Relaxed structures from a DFT study of a vacancy of S in free-standing monolayer MoS2 (2H) under 2% biaxial tension

They can include metastable forms and reference structures, such as a clean host or a free molecule. Learned potentials proposed many of the starting structures, and made any amorphous part.

A slab (Mo36S71), relaxed in rev-vdW-DF2:
107
Lattice="19.4005 0 0 -9.7003 16.8013 0 0 0 19" pbc="T T F"
S 0 1.867 7.911
S 3.222 1.89 7.935
S 16.18 1.891 7.933
S -1.631 4.645 7.933
S 1.63 4.644 7.935
S -8.109 15.867 7.935
S 8.112 15.868 7.934
S 6.463 1.874 7.98
S 9.7 1.871 7.987
S 12.938 1.874 7.978
S 4.852 4.668 7.981
S 8.083 4.669 7.992
S 11.317 4.669 7.99
S 14.548 4.668 7.979
S -3.238 7.461 7.977
S 0 7.461 7.965
S 3.237 7.459 7.979
S 6.468 7.466 7.992
S 9.7 7.467 7.995
S 12.931 7.467 7.99
S -4.855 10.265 7.986
S -1.619 10.265 7.977
S 1.619 10.264 7.978
S 4.854 10.265 7.987
S 8.085 10.267 7.992
S 11.315 10.267 7.991
S -6.475 13.068 7.978
S -3.238 13.067 7.978
S 0 13.068 7.978
S 3.238 13.067 7.978
S 6.475 13.068 7.979
S 9.7 13.066 7.981
S -4.855 15.871 7.966
S -1.618 15.871 7.978
S 1.618 15.871 7.978
S 4.856 15.871 7.965
Mo 0.001 0.047 9.456
Mo 3.202 0.019 9.484
Mo 6.458 0.005 9.52
Mo 9.701 0.001 9.527
Mo 12.944 0.005 9.519
Mo 16.201 0.019 9.483
Mo -1.578 2.778 9.455
Mo 1.577 2.776 9.456
Mo 4.831 2.8 9.52
Mo 8.078 2.8 9.535
Mo 11.323 2.8 9.533
Mo 14.569 2.8 9.517
Mo -3.225 5.585 9.516
Mo -0.001 5.562 9.483
Mo 3.223 5.584 9.519
Mo 6.462 5.598 9.537
Mo 9.7 5.599 9.541
Mo 12.938 5.598 9.535
Mo -4.847 8.396 9.533
Mo -1.616 8.39 9.519
Mo 1.616 8.39 9.519
Mo 4.846 8.396 9.534
Mo 8.082 8.401 9.541
Mo 11.317 8.401 9.541
Mo -6.469 11.206 9.534
Mo -3.235 11.2 9.527
Mo 0 11.197 9.523
Mo 3.235 11.2 9.527
Mo 6.469 11.207 9.534
Mo 9.7 11.206 9.537
Mo -8.093 14.018 9.519
Mo -4.859 14.007 9.52
Mo -1.62 14.003 9.523
Mo 1.62 14.003 9.523
Mo 4.86 14.007 9.519
Mo 8.093 14.018 9.519
S 3.152 1.863 11.034
S 16.248 1.862 11.033
S -1.574 4.599 11.032
S 1.571 4.597 11.033
S 0 7.43 11.049
S -8.12 15.941 11.033
S 4.884 15.887 11.049
S 8.122 15.943 11.033
S 6.447 1.865 11.073
S 9.701 1.864 11.079
S 12.956 1.865 11.071
S 4.834 4.658 11.075
S 8.079 4.663 11.085
S 11.322 4.663 11.084
S 14.566 4.658 11.072
S -3.222 7.45 11.07
S 3.22 7.45 11.072
S 6.461 7.465 11.085
S 9.7 7.467 11.089
S 12.939 7.465 11.084
S -4.848 10.268 11.078
S -1.615 10.258 11.069
S 1.614 10.259 11.069
S 4.848 10.269 11.079
S 8.082 10.274 11.085
S 11.318 10.274 11.085
S -6.476 13.087 11.072
S -3.24 13.074 11.069
S 0 13.067 11.069
S 3.24 13.074 11.069
S 6.475 13.088 11.072
S 9.7 13.086 11.075
S -4.881 15.886 11.05
S -1.625 15.87 11.069
S 1.626 15.87 11.069

A slab (Mo36S71, charge -1, net moment 1 μB), relaxed in rev-vdW-DF2:
107
Lattice="19.4005 0 0 -9.7003 16.8013 0 0 0 19" pbc="T T F"
S 0 1.878 7.905
S 3.259 1.87 7.914
S 16.142 1.87 7.913
S -1.622 4.666 7.935
S 1.622 4.666 7.936
S -8.108 15.876 7.946
S 8.108 15.876 7.946
S 6.475 1.867 7.976
S 9.7 1.867 7.987
S 12.925 1.867 7.975
S 4.855 4.668 7.98
S 8.085 4.669 7.994
S 11.315 4.669 7.994
S 14.546 4.668 7.979
S -3.236 7.465 7.985
S 0 7.464 7.977
S 3.236 7.465 7.985
S 6.468 7.471 7.999
S 9.7 7.473 8.004
S 12.932 7.471 7.999
S -4.854 10.269 7.998
S -1.618 10.264 7.989
S 1.618 10.264 7.989
S 4.854 10.269 7.998
S 8.086 10.275 8.004
S 11.315 10.275 8.004
S -6.476 13.074 7.99
S -3.234 13.063 7.986
S 0 13.062 7.985
S 3.234 13.063 7.986
S 6.476 13.074 7.989
S 9.7 13.078 7.995
S -4.844 15.861 7.966
S -1.614 15.864 7.98
S 1.613 15.864 7.98
S 4.844 15.861 7.965
Mo 1.633 2.754 9.421
Mo 17.768 2.754 9.421
Mo 3.221 0.015 9.485
Mo 6.466 0 9.521
Mo 12.935 0 9.52
Mo 16.179 0.015 9.484
Mo 0 0.073 9.47
Mo 4.844 2.791 9.511
Mo 8.082 2.797 9.535
Mo 11.319 2.797 9.534
Mo 14.556 2.791 9.51
Mo -3.225 5.584 9.515
Mo 0 5.573 9.497
Mo 3.225 5.584 9.515
Mo 6.464 5.597 9.538
Mo 9.7 5.601 9.545
Mo 12.937 5.597 9.537
Mo -4.846 8.398 9.542
Mo -1.614 8.392 9.53
Mo 1.614 8.392 9.53
Mo 4.846 8.398 9.542
Mo 8.083 8.406 9.55
Mo 11.318 8.406 9.55
Mo -6.468 11.212 9.546
Mo -3.232 11.2 9.538
Mo 0 11.197 9.535
Mo 3.232 11.201 9.538
Mo 6.468 11.212 9.545
Mo 9.7 11.216 9.549
Mo -8.092 14.028 9.529
Mo -4.852 14.006 9.527
Mo -1.617 13.999 9.53
Mo 1.617 13.999 9.53
Mo 4.852 14.006 9.526
Mo 8.092 14.028 9.529
Mo 0 16.798 9.53
S 3.17 1.854 11.038
S 16.23 1.854 11.037
S -1.584 4.573 11.02
S 1.584 4.574 11.02
S -8.114 15.963 11.043
S 8.114 15.963 11.042
S 6.451 1.861 11.072
S 9.7 1.861 11.08
S 12.949 1.861 11.071
S 4.833 4.65 11.068
S 8.078 4.661 11.086
S 11.322 4.661 11.086
S 14.567 4.65 11.067
S -3.22 7.444 11.077
S 0 7.432 11.063
S 3.22 7.445 11.077
S 6.46 7.463 11.09
S 9.7 7.468 11.095
S 12.94 7.462 11.09
S -4.847 10.269 11.088
S -1.614 10.258 11.081
S 1.614 10.258 11.081
S 4.847 10.27 11.088
S 8.082 10.28 11.095
S 11.318 10.279 11.095
S -6.473 13.096 11.081
S -3.236 13.073 11.078
S 0 13.067 11.078
S 3.236 13.073 11.078
S 6.473 13.096 11.081
S 9.7 13.101 11.085
S -4.872 15.884 11.054
S -1.622 15.868 11.074
S 1.622 15.868 11.073
S 4.872 15.884 11.053

A slab (Mo36S71, charge -2, net moment 2 μB), relaxed in rev-vdW-DF2:
107
Lattice="19.4005 0 0 -9.7003 16.8013 0 0 0 19" pbc="T T F"
S 0.001 1.866 7.903
S 3.252 1.861 7.925
S 16.151 1.863 7.926
S -1.621 4.685 7.926
S 1.621 4.683 7.926
S -8.071 15.855 7.926
S 8.07 15.855 7.926
S 6.471 1.866 7.986
S 9.701 1.867 8
S 12.931 1.866 7.987
S 4.85 4.666 7.986
S 8.084 4.666 8.003
S 11.317 4.667 8.003
S 14.551 4.668 7.987
S -3.235 7.471 7.987
S -0.001 7.482 7.972
S 3.234 7.47 7.987
S 6.466 7.468 8.003
S 9.7 7.468 8.008
S 12.934 7.468 8.004
S -4.85 10.268 8.001
S -1.617 10.273 7.992
S 1.616 10.273 7.992
S 4.849 10.267 8.001
S 8.083 10.269 8.004
S 11.318 10.269 8.004
S -6.464 13.065 7.987
S -3.228 13.064 7.992
S 0 13.067 7.993
S 3.228 13.064 7.992
S 6.464 13.065 7.987
S 9.7 13.069 7.987
S -4.836 15.86 7.97
S -1.611 15.865 7.991
S 1.611 15.865 7.991
S 4.836 15.86 7.971
Mo -0.001 0.005 9.416
Mo -1.611 2.797 9.417
Mo 1.614 2.795 9.416
Mo 3.228 0.005 9.488
Mo 16.173 0.004 9.489
Mo 4.835 2.79 9.516
Mo 8.079 2.796 9.544
Mo 11.322 2.797 9.544
Mo 14.567 2.791 9.516
Mo -3.218 5.592 9.517
Mo -0.001 5.592 9.49
Mo 3.217 5.591 9.516
Mo 6.458 5.596 9.542
Mo 12.942 5.596 9.542
Mo -4.845 8.399 9.545
Mo -1.612 8.402 9.53
Mo 1.612 8.402 9.53
Mo 4.844 8.398 9.545
Mo -6.466 11.208 9.545
Mo -3.23 11.203 9.543
Mo 0 11.202 9.539
Mo 3.23 11.202 9.542
Mo 6.465 11.207 9.545
Mo 9.7 11.211 9.542
Mo -8.083 14.02 9.516
Mo -4.846 14.004 9.529
Mo -1.615 14 9.539
Mo 1.615 14 9.539
Mo 4.846 14.004 9.529
Mo 8.082 14.019 9.517
Mo -3.234 16.797 9.528
Mo 0 16.798 9.542
Mo 3.234 16.796 9.529
Mo 9.7 5.598 9.551
Mo 8.081 8.402 9.552
Mo 11.319 8.402 9.552
S 3.148 1.861 11.028
S 16.255 1.861 11.027
S -1.569 4.594 11.028
S 1.569 4.592 11.026
S -8.123 15.947 11.025
S 8.122 15.946 11.027
S 6.444 1.86 11.077
S 9.701 1.863 11.089
S 12.957 1.861 11.077
S 4.823 4.651 11.068
S 8.074 4.662 11.091
S 11.326 4.662 11.091
S 14.578 4.651 11.069
S 0 7.443 11.059
S 3.216 7.449 11.078
S -3.217 7.451 11.078
S 6.458 7.462 11.091
S 9.7 7.468 11.097
S 12.942 7.462 11.092
S -4.847 10.27 11.089
S -1.614 10.263 11.084
S 1.614 10.262 11.084
S 4.846 10.269 11.089
S 8.084 10.278 11.092
S 11.317 10.279 11.092
S -6.473 13.092 11.078
S -3.236 13.073 11.084
S 0 13.068 11.086
S 3.236 13.072 11.084
S 6.472 13.091 11.078
S 9.7 13.101 11.069
S -4.87 15.88 11.058
S -1.622 15.868 11.083
S 1.622 15.868 11.083
S 4.871 15.88 11.059
